Relaxed surfaces of NiCoLi2O4 (P-1)

Miller indices refer to the conventional cell with roughly a = 4.9 Å, b = 2.8 Å, c = 5.0 Å, alpha = 71.8°, beta = 79.7°, gamma = 88.2°. A slab's termination, or an adsorbate's site, needn't be the most stable one. Unless it was free, the lattice is the bulk crystal's, which may come from another functional.

A (1-11) slab (8 Co, 16 Li, 8 Ni and 32 O atoms), relaxed in r2SCAN+U:
64
Lattice="6.3537 0 0 1.4565 10.3841 0 0 0 20.2151" pbc="T T F"
O 4.31 0.462 7.045
O 1.861 5.653 7.044
O 3.073 3.08 7.056
Ni 1.344 3.835 7.131
Li 3.792 5.048 7.127
O 6.979 8.274 7.056
Ni 5.25 9.026 7.131
Li 7.698 10.242 7.126
Co 2.585 1.236 7.193
O 0.796 1.982 7.207
Li 5.033 2.53 7.169
O 5.921 4.56 7.196
Co 6.491 6.428 7.192
O 4.703 7.174 7.206
Li 2.585 7.725 7.167
O 3.472 9.751 7.195
O 2.549 1.117 9.022
O 6.455 6.31 9.022
Li 4.463 0.662 9.094
Ni 0.65 1.927 9.127
Li 3.203 3.174 9.103
O 1.185 3.737 9.136
Co 5.8 4.503 9.123
Li 2.016 5.856 9.092
Ni 4.557 7.119 9.126
Li 7.111 8.369 9.101
O 5.09 8.929 9.136
Co 3.352 9.695 9.123
O 0.124 0.087 9.164
O 5.121 2.702 9.192
O 4.03 5.281 9.163
O 2.673 7.893 9.192
O 5.759 4.434 11.034
O 3.309 9.625 11.034
Ni 6.323 0.016 11.099
Li 2.51 1.277 11.133
O 0.496 1.855 11.061
Co 5.079 2.632 11.102
O 3.341 3.398 11.09
Li 1.322 3.959 11.124
Ni 3.875 5.209 11.099
Li 6.416 6.472 11.133
O 4.402 7.049 11.062
Co 2.631 7.824 11.102
O 7.246 8.589 11.09
Li 5.227 9.147 11.125
O 4.425 0.826 11.204
O 1.976 6.017 11.204
Co 4.389 0.707 13.033
O 4.959 2.576 13.03
O 3.729 5.153 13.02
Co 1.941 5.899 13.034
O 2.51 7.768 13.03
O 7.634 10.345 13.018
Li 0.733 2.088 13.097
Ni 3.181 3.3 13.094
Li 5.847 4.604 13.058
Li 4.64 7.278 13.099
Ni 7.087 8.493 13.095
Li 3.399 9.797 13.059
O 2.665 1.481 13.181
O 1.453 4.054 13.17
O 6.57 6.673 13.182
O 5.358 9.246 13.17

A (1-11) slab (8 Co, 16 Li, 8 Ni and 32 O atoms, net moment 14 μB), relaxed in r2SCAN+U:
64
Lattice="6.3537 0 0 1.4565 10.3841 0 0 0 20.2151" pbc="T T F"
O 4.265 0.5 6.958
O 3.118 3.12 6.99
O 1.784 5.89 6.953
O 6.943 8.407 7.023
Ni 1.305 3.901 7.105
Li 3.823 5.054 7.144
Co 6.48 6.537 7.146
Li 2.579 7.798 7.146
Ni 5.204 9.084 7.137
Li 6.264 0.002 7.15
Co 2.623 1.322 7.151
O 0.732 1.929 7.214
Li 5.064 2.683 7.15
O 5.791 4.648 7.201
O 4.658 7.249 7.2
O 3.428 9.741 7.216
Li 4.427 0.583 9.138
O 2.415 1.165 9.11
Ni 0.653 1.966 9.12
Li 3.163 3.295 9.138
O 1.198 3.939 9.101
Co 5.75 4.541 9.116
Li 1.971 5.754 9.125
O 6.294 6.378 9.118
Ni 4.55 7.158 9.136
O 5.128 9.128 9.12
Co 3.329 9.721 9.136
O 5.219 2.697 9.166
O 3.932 5.172 9.185
O 2.791 7.883 9.18
Li 7.082 8.5 9.156
O 1.512 10.35 9.214
O 0.58 1.977 11.007
O 4.49 7.147 11.022
O 4.575 0.761 11.09
Li 2.564 1.369 11.07
Co 5.105 2.592 11.096
O 3.308 3.206 11.121
Li 1.357 3.83 11.083
O 5.616 4.452 11.06
Ni 3.861 5.172 11.091
O 2.134 5.953 11.094
Li 6.474 6.539 11.071
Co 2.67 7.782 11.11
O 7.22 8.379 11.139
Li 5.279 9.036 11.093
O 3.201 9.632 11.065
Ni 7.783 10.372 11.096
O 6.219 0.035 13.012
O 5.063 2.451 13.02
O 3.733 5.223 13.043
O 2.652 7.657 13.025
Co 4.394 0.618 13.088
Li 0.651 1.976 13.062
Ni 3.192 3.232 13.113
Li 5.873 4.522 13.076
Co 1.954 5.814 13.092
Li 4.565 7.148 13.083
Ni 7.133 8.421 13.112
Li 3.417 9.751 13.075
O 1.396 4.038 13.201
O 5.341 9.259 13.23
O 2.753 1.262 13.255
O 6.678 6.451 13.286

A (1-11) slab (8 Co, 16 Li, 8 Ni and 32 O atoms), relaxed in r2SCAN+U:
64
Lattice="6.3537 0 0 1.4565 10.3841 0 0 0 20.2151" pbc="T T F"
O 4.271 0.521 7.009
O 3.05 3.121 7.043
O 1.821 5.718 7.016
O 6.949 8.308 7.043
Ni 1.313 3.894 7.145
Ni 5.215 9.084 7.144
Co 2.557 1.292 7.19
O 0.75 2.052 7.239
Li 5.016 2.549 7.166
O 5.878 4.616 7.203
Li 3.774 5.068 7.161
Co 6.455 6.484 7.189
O 4.648 7.238 7.239
Li 2.56 7.713 7.163
O 3.433 9.812 7.204
Li 7.673 10.255 7.161
Li 4.421 0.576 9.125
O 2.421 1.179 9.08
Ni 0.652 1.974 9.134
Li 3.174 3.28 9.128
O 1.209 3.934 9.129
Co 5.773 4.535 9.129
Li 1.971 5.769 9.127
O 6.317 6.373 9.08
Ni 4.551 7.166 9.135
Li 7.083 8.473 9.128
O 5.112 9.125 9.131
Co 3.324 9.728 9.126
O 5.221 2.699 9.175
O 3.956 5.173 9.206
O 2.771 7.889 9.172
O 1.508 10.372 9.198
O 0.578 1.965 11.018
O 4.469 7.148 11.023
O 4.571 0.761 11.144
Li 2.556 1.369 11.096
Co 5.112 2.603 11.098
O 3.325 3.207 11.094
Li 1.341 3.857 11.102
O 5.667 4.439 11.054
Ni 3.877 5.16 11.089
O 2.106 5.958 11.149
Li 6.462 6.553 11.098
Co 2.652 7.791 11.098
O 7.216 8.391 11.096
Li 5.262 9.039 11.098
O 3.2 9.634 11.051
Ni 7.783 10.354 11.089
Co 4.422 0.651 13.036
O 5.001 2.518 13.024
O 3.78 5.092 12.985
Co 1.969 5.845 13.039
O 2.547 7.71 13.022
O 7.686 10.278 12.992
Li 0.758 2.06 13.067
Ni 3.215 3.245 13.082
Li 5.871 4.603 13.066
Li 4.66 7.245 13.063
Ni 7.117 8.434 13.082
Li 3.417 9.784 13.068
O 2.705 1.421 13.208
O 1.481 4.016 13.179
O 6.606 6.61 13.213
O 5.383 9.211 13.184

A (1-11) slab with CO added as an adsorbate (1 C, 8 Co, 16 Li, 8 Ni and 33 O atoms, net moment 8 μB), relaxed in r2SCAN+U with the first 16 atoms held:
66
Lattice="6.3537 0 0 1.4565 10.3841 0 0 0 20.2151" pbc="T T F"
O 4.273 0.549 5.728
O 3.069 3.142 5.75
O 1.827 5.743 5.727
O 6.972 8.333 5.744
Co 2.556 1.313 5.857
O 0.781 2.073 5.938
Li 5.047 2.538 5.898
Ni 1.33 3.914 5.878
O 5.895 4.645 5.949
Li 3.776 5.059 5.914
Co 6.462 6.507 5.855
O 4.682 7.265 5.944
Li 2.602 7.735 5.896
Ni 5.232 9.105 5.88
O 3.442 9.831 5.948
Li 7.682 10.245 5.91
Li 4.428 0.58 7.869
O 2.376 1.199 7.891
Ni 0.66 1.972 7.883
O 5.258 2.691 7.907
Li 3.158 3.274 7.889
O 1.222 3.951 7.861
Co 5.777 4.554 7.875
O 3.954 5.17 7.924
Li 1.977 5.777 7.881
O 6.279 6.394 7.897
Ni 4.562 7.162 7.889
O 2.806 7.88 7.909
Li 7.063 8.46 7.889
O 5.128 9.142 7.86
Co 3.328 9.743 7.872
O 1.508 10.362 7.916
O 4.603 0.741 9.818
Li 2.55 1.362 9.839
O 0.573 1.966 9.795
Co 5.106 2.581 9.838
Li 1.371 3.879 9.827
O 5.627 4.443 9.804
Ni 3.867 5.164 9.832
O 2.145 5.933 9.845
Li 6.466 6.551 9.848
O 4.473 7.162 9.797
Co 2.653 7.775 9.844
Li 5.276 9.059 9.819
O 3.177 9.639 9.803
Ni 7.776 10.36 9.825
O 3.307 3.181 9.85
O 7.208 8.381 9.855
Li 0.753 2.068 11.794
O 4.988 2.491 11.765
Ni 3.2 3.221 11.831
Li 5.836 4.594 11.792
O 3.761 5.059 11.76
Li 4.66 7.279 11.794
O 2.544 7.704 11.766
Ni 7.103 8.424 11.833
Li 3.383 9.783 11.814
O 7.658 10.26 11.77
Co 4.42 0.633 11.859
Co 1.986 5.837 11.915
O 2.701 1.396 11.989
O 1.458 3.986 11.974
O 6.594 6.601 11.992
O 5.365 9.194 11.973
C 1.788 5.699 14.255
O 1.177 5.36 15.139

A (1-11) slab with CO added as an adsorbate (1 C, 8 Co, 16 Li, 8 Ni and 33 O atoms, net moment 8 μB), relaxed in r2SCAN+U with the first 16 atoms held:
66
Lattice="6.3537 0 0 1.4565 10.3841 0 0 0 20.2151" pbc="T T F"
O 4.273 0.549 5.728
O 3.069 3.142 5.75
O 1.827 5.743 5.727
O 6.972 8.333 5.744
Co 2.556 1.313 5.857
O 0.781 2.073 5.938
Li 5.047 2.538 5.898
Ni 1.33 3.914 5.878
O 5.895 4.645 5.949
Li 3.776 5.059 5.914
Co 6.462 6.507 5.855
O 4.682 7.265 5.944
Li 2.602 7.735 5.896
Ni 5.232 9.105 5.88
O 3.442 9.831 5.948
Li 7.682 10.245 5.91
Li 4.427 0.582 7.871
O 2.376 1.2 7.893
Ni 0.659 1.971 7.886
O 5.258 2.691 7.909
Li 3.158 3.273 7.889
O 1.223 3.949 7.861
Co 5.779 4.554 7.873
O 3.957 5.169 7.917
Li 1.977 5.772 7.871
O 6.281 6.392 7.895
Ni 4.564 7.162 7.887
O 2.808 7.884 7.908
Li 7.064 8.462 7.889
O 5.129 9.143 7.86
Co 3.33 9.745 7.873
O 1.509 10.363 7.918
O 4.602 0.742 9.82
Li 2.54 1.367 9.849
O 0.57 1.966 9.801
Co 5.103 2.582 9.839
Li 1.366 3.851 9.829
O 5.625 4.444 9.803
Ni 3.87 5.165 9.827
O 2.153 5.938 9.821
Li 6.458 6.556 9.84
O 4.477 7.159 9.793
Co 2.657 7.777 9.839
Li 5.278 9.064 9.82
O 3.179 9.637 9.802
Ni 7.777 10.359 9.825
O 3.303 3.187 9.851
O 7.211 8.377 9.852
O 4.985 2.498 11.761
Ni 3.201 3.225 11.832
Li 5.84 4.593 11.808
O 3.752 5.065 11.771
Li 4.662 7.268 11.799
O 2.546 7.692 11.765
Ni 7.108 8.415 11.832
Li 3.387 9.772 11.806
O 7.66 10.251 11.765
Co 4.427 0.629 11.86
Li 0.714 2.057 11.88
Co 1.976 5.828 11.856
O 2.714 1.391 11.993
O 1.464 4.004 11.97
O 6.611 6.589 11.986
O 5.368 9.189 11.973
C 1.043 1.974 14.244
O 1.611 2.091 15.21

A (1-11) slab with CO added as an adsorbate (1 C, 8 Co, 16 Li, 8 Ni and 33 O atoms, net moment 8 μB), relaxed in r2SCAN+U with the first 16 atoms held:
66
Lattice="6.3537 0 0 1.4565 10.3841 0 0 0 20.2151" pbc="T T F"
O 4.273 0.549 5.728
O 3.069 3.142 5.75
O 1.827 5.743 5.727
O 6.972 8.333 5.744
Co 2.556 1.313 5.857
O 0.781 2.073 5.938
Li 5.047 2.538 5.898
Ni 1.33 3.914 5.878
O 5.895 4.645 5.949
Li 3.776 5.059 5.914
Co 6.462 6.507 5.855
O 4.682 7.265 5.944
Li 2.602 7.735 5.896
Ni 5.232 9.105 5.88
O 3.442 9.831 5.948
Li 7.682 10.245 5.91
Li 4.429 0.576 7.862
O 2.381 1.189 7.885
Ni 0.665 1.97 7.873
O 5.264 2.695 7.895
Li 3.163 3.273 7.884
O 1.229 3.964 7.862
Co 5.783 4.554 7.877
Li 1.963 5.792 7.893
O 6.282 6.396 7.905
Ni 4.557 7.161 7.894
O 2.792 7.862 7.915
Li 7.058 8.465 7.888
O 5.123 9.136 7.86
Co 3.324 9.738 7.866
O 1.508 10.36 7.899
O 3.943 5.168 7.962
O 4.609 0.745 9.802
Li 2.56 1.359 9.833
O 0.584 1.955 9.772
Co 5.123 2.582 9.824
O 3.332 3.188 9.83
Li 1.362 3.856 9.848
O 5.672 4.422 9.788
O 4.449 7.154 9.799
Li 5.272 9.073 9.821
O 3.173 9.639 9.786
Ni 7.778 10.368 9.814
Ni 3.885 5.148 9.852
Li 6.441 6.572 9.876
Co 2.644 7.797 9.859
O 7.204 8.404 9.851
O 2.094 5.948 10.001
O 5.003 2.491 11.75
O 3.845 5.019 11.734
Li 0.758 2.051 11.795
Ni 3.223 3.205 11.814
Li 5.854 4.592 11.759
Li 4.661 7.314 11.793
O 2.555 7.795 11.776
Ni 7.095 8.459 11.828
Li 3.377 9.778 11.825
O 7.662 10.283 11.767
Co 4.423 0.642 11.851
O 1.481 3.918 11.922
Co 2 5.87 11.908
O 2.703 1.394 11.973
O 6.52 6.672 11.951
O 5.359 9.213 11.965
C 1.831 5.764 13.747
O 1.658 5.675 14.86

A (1-11) slab with CO added as an adsorbate (1 C, 8 Co, 16 Li, 8 Ni and 33 O atoms, net moment 6 μB), relaxed in r2SCAN+U with the first 16 atoms held:
66
Lattice="6.3537 0 0 1.4565 10.3841 0 0 0 20.2151" pbc="T T F"
O 4.273 0.549 5.728
O 3.069 3.142 5.75
O 1.827 5.743 5.727
O 6.972 8.333 5.744
Co 2.556 1.313 5.857
O 0.781 2.073 5.938
Li 5.047 2.538 5.898
Ni 1.33 3.914 5.878
O 5.895 4.645 5.949
Li 3.776 5.059 5.914
Co 6.462 6.507 5.855
O 4.682 7.265 5.944
Li 2.602 7.735 5.896
Ni 5.232 9.105 5.88
O 3.442 9.831 5.948
Li 7.682 10.245 5.91
Li 4.43 0.577 7.865
O 2.38 1.191 7.887
Ni 0.665 1.971 7.877
O 5.263 2.693 7.899
Li 3.161 3.273 7.884
O 1.226 3.96 7.861
Co 5.78 4.555 7.875
Li 1.964 5.79 7.9
O 6.281 6.395 7.901
Ni 4.56 7.162 7.892
O 2.797 7.867 7.912
Li 7.061 8.464 7.887
O 5.125 9.138 7.859
Co 3.326 9.739 7.868
O 1.509 10.361 7.904
O 3.944 5.169 7.951
O 4.611 0.744 9.809
Li 2.56 1.364 9.833
O 0.584 1.96 9.78
Co 5.119 2.583 9.827
O 3.327 3.184 9.831
Li 1.368 3.875 9.833
O 5.653 4.432 9.792
Ni 3.872 5.157 9.841
O 4.459 7.158 9.796
O 7.208 8.397 9.847
Li 5.276 9.066 9.819
O 3.175 9.635 9.794
Ni 7.78 10.365 9.818
Li 6.462 6.561 9.86
Co 2.646 7.783 9.853
O 2.104 5.936 9.966
O 3.798 5.063 11.73
Li 0.766 2.081 11.783
O 4.999 2.493 11.754
Ni 3.219 3.228 11.81
Li 5.891 4.634 11.751
Li 4.672 7.287 11.781
O 2.554 7.73 11.765
Ni 7.108 8.436 11.822
Li 3.388 9.781 11.817
O 7.662 10.269 11.769
Co 4.426 0.639 11.853
O 1.487 3.981 11.891
Co 2.02 5.858 11.89
O 6.592 6.627 11.924
O 2.71 1.405 11.977
O 5.364 9.205 11.965
C 1.931 5.798 13.702
O 1.806 5.736 14.824

A (1-11) slab with H2O added as an adsorbate (8 Co, 2 H, 16 Li, 8 Ni and 33 O atoms, net moment 8 μB), relaxed in r2SCAN+U with the first 16 atoms held:
67
Lattice="6.3537 0 0 1.4565 10.3841 0 0 0 20.2151" pbc="T T F"
O 4.273 0.549 5.728
O 3.069 3.142 5.75
O 1.827 5.743 5.727
O 6.972 8.333 5.744
Co 2.556 1.313 5.857
O 0.781 2.073 5.938
Li 5.047 2.538 5.898
Ni 1.33 3.914 5.878
O 5.895 4.645 5.949
Li 3.776 5.059 5.914
Co 6.462 6.507 5.855
O 4.682 7.265 5.944
Li 2.602 7.735 5.896
Ni 5.232 9.105 5.88
O 3.442 9.831 5.948
Li 7.682 10.245 5.91
Li 4.429 0.584 7.884
O 2.375 1.203 7.895
Ni 0.658 1.971 7.887
O 5.256 2.687 7.912
Li 3.158 3.271 7.89
O 1.222 3.948 7.861
Co 5.777 4.552 7.873
O 3.956 5.168 7.916
Li 1.975 5.773 7.867
O 6.28 6.391 7.894
Ni 4.564 7.163 7.885
O 2.807 7.886 7.906
Li 7.063 8.466 7.888
O 5.128 9.146 7.86
Co 3.329 9.746 7.873
O 1.506 10.365 7.921
O 4.596 0.739 9.846
O 0.569 1.968 9.803
Co 5.101 2.581 9.846
Li 1.367 3.861 9.822
O 5.624 4.444 9.802
Ni 3.869 5.167 9.824
O 2.152 5.939 9.817
Li 6.456 6.557 9.836
O 4.478 7.16 9.789
Co 2.657 7.778 9.835
O 7.212 8.376 9.849
Li 5.281 9.076 9.827
O 3.182 9.639 9.8
Ni 7.774 10.359 9.83
Li 2.559 1.363 9.851
O 3.302 3.188 9.856
Li 0.745 2.082 11.799
O 4.989 2.515 11.766
Ni 3.197 3.242 11.837
Li 5.838 4.592 11.813
O 3.752 5.078 11.767
Li 4.662 7.258 11.785
O 2.547 7.693 11.763
Ni 7.11 8.414 11.829
Li 3.378 9.766 11.773
O 7.675 10.247 11.762
Co 4.443 0.645 11.925
Co 1.974 5.832 11.853
O 2.681 1.425 12.027
O 1.461 4.009 11.969
O 6.61 6.591 11.987
O 5.367 9.174 11.988
H 3.348 1.037 13.982
O 4.207 0.635 14.195
H 5.481 10.071 14.225

A (1-11) slab with H2O added as an adsorbate (8 Co, 2 H, 16 Li, 8 Ni and 33 O atoms, net moment 8 μB), relaxed in r2SCAN+U with the first 16 atoms held:
67
Lattice="6.3537 0 0 1.4565 10.3841 0 0 0 20.2151" pbc="T T F"
O 4.273 0.549 5.728
O 3.069 3.142 5.75
O 1.827 5.743 5.727
O 6.972 8.333 5.744
Co 2.556 1.313 5.857
O 0.781 2.073 5.938
Li 5.047 2.538 5.898
Ni 1.33 3.914 5.878
O 5.895 4.645 5.949
Li 3.776 5.059 5.914
Co 6.462 6.507 5.855
O 4.682 7.265 5.944
Li 2.602 7.735 5.896
Ni 5.232 9.105 5.88
O 3.442 9.831 5.948
Li 7.682 10.245 5.91
Li 4.431 0.582 7.876
O 2.374 1.203 7.893
Ni 0.658 1.97 7.886
O 5.259 2.69 7.911
Li 3.16 3.269 7.891
O 1.224 3.948 7.862
Co 5.779 4.553 7.875
O 3.957 5.168 7.919
Li 1.977 5.774 7.87
O 6.281 6.393 7.896
Ni 4.564 7.164 7.887
O 2.807 7.885 7.91
Li 7.061 8.467 7.889
O 5.127 9.143 7.86
Co 3.328 9.747 7.872
O 1.507 10.365 7.912
O 4.595 0.737 9.816
O 0.57 1.964 9.802
Co 5.101 2.574 9.845
Li 1.369 3.854 9.821
O 5.625 4.444 9.806
Ni 3.871 5.166 9.827
O 2.154 5.94 9.822
Li 6.456 6.56 9.837
O 4.477 7.162 9.794
Co 2.658 7.781 9.838
Li 5.281 9.096 9.828
O 3.177 9.643 9.801
Ni 7.767 10.364 9.825
Li 2.573 1.348 9.852
O 3.303 3.185 9.859
O 7.211 8.381 9.856
Li 0.748 2.076 11.803
O 5.003 2.501 11.765
Ni 3.205 3.236 11.838
Li 5.844 4.592 11.812
O 3.755 5.07 11.771
Li 4.666 7.267 11.785
O 2.549 7.699 11.766
Ni 7.113 8.421 11.833
Li 3.383 9.773 11.77
O 7.668 10.268 11.767
Co 4.448 0.643 11.95
Co 1.979 5.832 11.854
O 2.69 1.41 12.031
O 1.47 4.005 11.971
O 6.616 6.595 11.99
O 5.365 9.181 11.989
H 3.379 1.059 14.032
O 4.247 0.673 14.237
H 5.529 10.111 14.313

A (1-11) slab with H2O added as an adsorbate (8 Co, 2 H, 16 Li, 8 Ni and 33 O atoms, net moment 8 μB), relaxed in r2SCAN+U with the first 16 atoms held:
67
Lattice="6.3537 0 0 1.4565 10.3841 0 0 0 20.2151" pbc="T T F"
O 4.273 0.549 5.728
O 3.069 3.142 5.75
O 1.827 5.743 5.727
O 6.972 8.333 5.744
Co 2.556 1.313 5.857
O 0.781 2.073 5.938
Li 5.047 2.538 5.898
Ni 1.33 3.914 5.878
O 5.895 4.645 5.949
Li 3.776 5.059 5.914
Co 6.462 6.507 5.855
O 4.682 7.265 5.944
Li 2.602 7.735 5.896
Ni 5.232 9.105 5.88
O 3.442 9.831 5.948
Li 7.682 10.245 5.91
Li 4.428 0.58 7.867
O 2.377 1.199 7.89
Ni 0.66 1.973 7.881
O 5.257 2.694 7.903
Li 3.155 3.273 7.891
O 1.222 3.952 7.86
Co 5.777 4.554 7.876
O 3.954 5.17 7.927
Li 1.972 5.777 7.875
O 6.278 6.395 7.897
Ni 4.563 7.163 7.89
O 2.806 7.882 7.91
Li 7.063 8.458 7.895
O 5.13 9.141 7.86
Co 3.33 9.744 7.873
O 1.509 10.358 7.918
O 4.602 0.743 9.813
Li 2.558 1.363 9.835
O 0.573 1.97 9.788
Co 5.104 2.583 9.833
Li 1.349 3.872 9.833
O 5.627 4.44 9.808
Ni 3.862 5.163 9.827
O 2.134 5.943 9.829
Li 6.451 6.542 9.848
O 4.476 7.162 9.798
Co 2.655 7.78 9.843
Li 5.284 9.065 9.821
O 3.182 9.639 9.803
Ni 7.778 10.362 9.822
O 3.302 3.183 9.851
O 7.21 8.378 9.865
O 3.735 5.068 11.744
Li 0.761 2.021 11.782
O 4.99 2.49 11.753
Ni 3.201 3.22 11.837
Li 4.66 7.297 11.786
O 2.559 7.699 11.765
Ni 7.127 8.443 11.849
Li 3.399 9.794 11.82
O 7.672 10.283 11.76
Co 4.426 0.638 11.857
Co 1.974 5.833 11.857
O 2.703 1.392 11.989
O 1.48 3.988 12.013
Li 5.708 4.433 11.956
O 5.38 9.203 11.978
O 6.632 6.643 12.064
H 6.184 5.662 13.725
H 6.818 4.294 13.886
O 5.967 4.748 13.981

A (1-11) slab with H2O added as an adsorbate (8 Co, 2 H, 16 Li, 8 Ni and 33 O atoms, net moment 8 μB), relaxed in r2SCAN+U with the first 16 atoms held:
67
Lattice="6.3537 0 0 1.4565 10.3841 0 0 0 20.2151" pbc="T T F"
O 4.273 0.549 5.728
O 3.069 3.142 5.75
O 1.827 5.743 5.727
O 6.972 8.333 5.744
Co 2.556 1.313 5.857
O 0.781 2.073 5.938
Li 5.047 2.538 5.898
Ni 1.33 3.914 5.878
O 5.895 4.645 5.949
Li 3.776 5.059 5.914
Co 6.462 6.507 5.855
O 4.682 7.265 5.944
Li 2.602 7.735 5.896
Ni 5.232 9.105 5.88
O 3.442 9.831 5.948
Li 7.682 10.245 5.91
Li 4.424 0.585 7.875
O 2.374 1.202 7.895
Ni 0.656 1.972 7.887
O 5.255 2.69 7.909
Li 3.155 3.27 7.892
O 1.221 3.948 7.862
Co 5.777 4.553 7.873
O 3.955 5.168 7.917
Li 1.975 5.77 7.87
O 6.28 6.391 7.894
Ni 4.564 7.162 7.886
O 2.809 7.884 7.906
Li 7.063 8.462 7.887
O 5.129 9.144 7.859
Co 3.33 9.745 7.873
O 1.508 10.363 7.921
O 4.592 0.744 9.826
O 0.564 1.968 9.804
Co 5.098 2.582 9.841
Li 1.363 3.845 9.833
O 5.622 4.444 9.803
Ni 3.868 5.165 9.826
O 2.154 5.938 9.82
Li 6.458 6.557 9.836
O 4.479 7.159 9.792
Co 2.659 7.778 9.835
O 7.213 8.373 9.845
Li 5.278 9.068 9.82
O 3.184 9.637 9.801
Ni 7.774 10.358 9.822
Li 2.534 1.362 9.856
O 3.295 3.185 9.86
O 7.665 10.243 11.742
O 4.978 2.504 11.758
Ni 3.203 3.234 11.841
Li 5.839 4.621 11.798
O 3.756 5.072 11.769
Li 4.666 7.27 11.799
O 2.55 7.696 11.762
Ni 7.11 8.416 11.827
Li 3.38 9.744 11.802
Co 4.441 0.629 11.871
Li 0.625 2.083 11.943
Co 1.98 5.836 11.856
O 1.47 4.019 11.994
O 6.612 6.59 11.985
O 5.373 9.192 11.973
O 2.731 1.392 12.053
H 1.784 1.55 13.618
O 0.9 1.77 13.981
H 0.999 2.659 14.335

A (1-11) slab with H2O added as an adsorbate (8 Co, 2 H, 16 Li, 8 Ni and 33 O atoms, net moment 10 μB), relaxed in r2SCAN+U with the first 16 atoms held:
67
Lattice="6.3537 0 0 1.4565 10.3841 0 0 0 20.2151" pbc="T T F"
O 4.273 0.549 5.728
O 3.069 3.142 5.75
O 1.827 5.743 5.727
O 6.972 8.333 5.744
Co 2.556 1.313 5.857
O 0.781 2.073 5.938
Li 5.047 2.538 5.898
Ni 1.33 3.914 5.878
O 5.895 4.645 5.949
Li 3.776 5.059 5.914
Co 6.462 6.507 5.855
O 4.682 7.265 5.944
Li 2.602 7.735 5.896
Ni 5.232 9.105 5.88
O 3.442 9.831 5.948
Li 7.682 10.245 5.91
Li 4.421 0.608 7.949
O 2.366 1.219 7.907
Ni 0.646 1.967 7.909
O 5.247 2.658 7.93
Li 3.15 3.271 7.9
O 1.218 3.926 7.866
Co 5.774 4.542 7.87
O 3.958 5.159 7.896
Li 1.975 5.765 7.857
O 6.295 6.374 7.887
Ni 4.577 7.162 7.87
O 2.816 7.898 7.893
Li 7.071 8.473 7.881
O 5.139 9.16 7.86
Co 3.341 9.75 7.881
O 1.501 10.376 7.981
Li 1.36 3.879 9.83
O 5.622 4.447 9.787
Ni 3.878 5.178 9.81
O 2.169 5.946 9.795
Li 6.476 6.563 9.822
O 4.501 7.147 9.753
Co 2.692 7.783 9.813
O 7.261 8.401 9.825
O 3.261 9.617 9.791
Li 2.533 1.359 9.851
O 0.532 1.94 9.857
Co 5.076 2.602 9.889
O 3.272 3.208 9.888
Li 5.269 9.088 9.854
Ni 7.792 10.344 9.867
O 4.499 0.774 10.021
O 2.582 7.693 11.749
O 1.435 10.174 11.74
Li 0.631 2.19 11.833
O 4.979 2.658 11.792
Li 5.828 4.628 11.83
O 3.787 5.146 11.758
Co 1.995 5.871 11.844
Li 4.706 7.224 11.789
Ni 7.142 8.386 11.814
Li 3.395 9.582 11.769
Ni 3.208 3.353 11.868
O 5.405 9.075 11.923
Co 4.522 0.601 12.013
O 1.485 4.08 11.979
O 6.622 6.578 11.954
O 2.501 1.574 12.151
H 2.687 1.414 13.097
O 4.36 0.814 13.859
H 5.754 10.337 14.287

A (1-11) slab with H2O added as an adsorbate (8 Co, 2 H, 16 Li, 8 Ni and 33 O atoms, net moment 8 μB), relaxed in r2SCAN+U with the first 16 atoms held:
67
Lattice="6.3537 0 0 1.4565 10.3841 0 0 0 20.2151" pbc="T T F"
O 4.273 0.549 5.728
O 3.069 3.142 5.75
O 1.827 5.743 5.727
O 6.972 8.333 5.744
Co 2.556 1.313 5.857
O 0.781 2.073 5.938
Li 5.047 2.538 5.898
Ni 1.33 3.914 5.878
O 5.895 4.645 5.949
Li 3.776 5.059 5.914
Co 6.462 6.507 5.855
O 4.682 7.265 5.944
Li 2.602 7.735 5.896
Ni 5.232 9.105 5.88
O 3.442 9.831 5.948
Li 7.682 10.245 5.91
Li 4.426 0.61 7.931
O 2.36 1.231 7.91
Ni 0.637 1.96 7.915
O 5.238 2.644 7.94
Li 3.135 3.265 7.91
O 1.205 3.905 7.876
Co 5.765 4.535 7.878
O 3.952 5.157 7.905
Li 1.97 5.762 7.866
O 6.296 6.369 7.893
Ni 4.581 7.164 7.874
O 2.827 7.905 7.896
Li 7.075 8.485 7.873
O 5.15 9.162 7.855
Co 3.351 9.755 7.883
O 0.056 0.007 7.97
O 5.608 4.43 9.801
Ni 3.866 5.181 9.818
O 2.161 5.968 9.797
Li 6.478 6.585 9.83
O 4.51 7.149 9.759
Co 2.709 7.803 9.816
O 7.292 8.466 9.82
O 3.314 9.619 9.786
Li 2.52 1.341 9.863
O 0.488 1.89 9.892
Co 5.038 2.587 9.898
O 3.241 3.213 9.896
Li 1.333 3.873 9.854
Li 5.261 9.134 9.854
Ni 7.803 10.352 9.868
O 4.454 0.765 10.035
O 1.465 10.198 11.734
O 4.898 2.605 11.806
Li 5.816 4.663 11.832
O 3.769 5.148 11.759
Co 1.981 5.902 11.844
Li 4.707 7.266 11.79
O 2.591 7.719 11.752
Ni 7.152 8.443 11.818
Li 3.394 9.624 11.774
Co 4.462 0.662 11.938
Li 0.559 2.106 11.882
Ni 3.149 3.361 11.882
O 6.611 6.632 11.941
O 5.428 9.156 11.922
O 1.442 4.118 11.981
O 2.419 1.619 12.195
H 2.691 1.409 13.111
O 4.347 0.733 13.752
H 5.875 10.219 14.095
